Relaxed structures: P-3m1 HfTe2(0001) on Fm-3m Rh2P(111)

1 cell of HfTe2(0001) on 1 of Rh2P(111), with [2-1-10] along [10-1]; the film is strained by −1.9% and −1.9% in the plane and +1.6% along its normal. The learned potential PET-MAD placed the film on the substrate, for up to three pairs of terminations. DFT then relaxed up to 6 Å on each side of the interface, with the rest of the substrate held and the rest of the film rigid, and the same atoms of each slab alone.

The interface (2 Hf, 4 P, 8 Rh and 4 Te atoms), relaxed in r2SCAN+rVV10:
18
Lattice="3.8877 0 0 -1.9438 3.3668 0 0 0 38.4" pbc="T T F"
Rh 0.003 2.241 7.206
P -1.942 3.364 7.929
Rh 1.946 1.121 8.742
Rh 0.001 0 10.307
P 1.943 1.124 11.098
Rh 0 2.244 11.882
Rh 1.94 1.125 13.464
P -0.006 2.249 14.261
Rh 3.881 0.005 15.049
Rh -0.006 2.249 16.616
P 3.884 0.004 17.448
Rh 1.939 1.126 18.18
Te 1.936 1.128 20.809
Hf 0 2.247 22.607
Te 0.002 0.001 24.359
Te 1.958 1.126 27.604
Hf 0.015 2.24 29.386
Te 0.017 0.003 31.172

The strained slab of P-3m1 HfTe2(0001) alone (2 Hf and 4 Te atoms), relaxed in r2SCAN+rVV10:
6
Lattice="3.8877 0 0 -1.9438 3.3668 0 0 0 24" pbc="T T F"
Te 1.945 1.129 6.773
Hf 0.002 2.249 8.558
Te 0.001 0.008 10.341
Te 1.957 1.131 13.658
Hf 0.014 2.245 15.441
Te 0.016 0.008 17.227
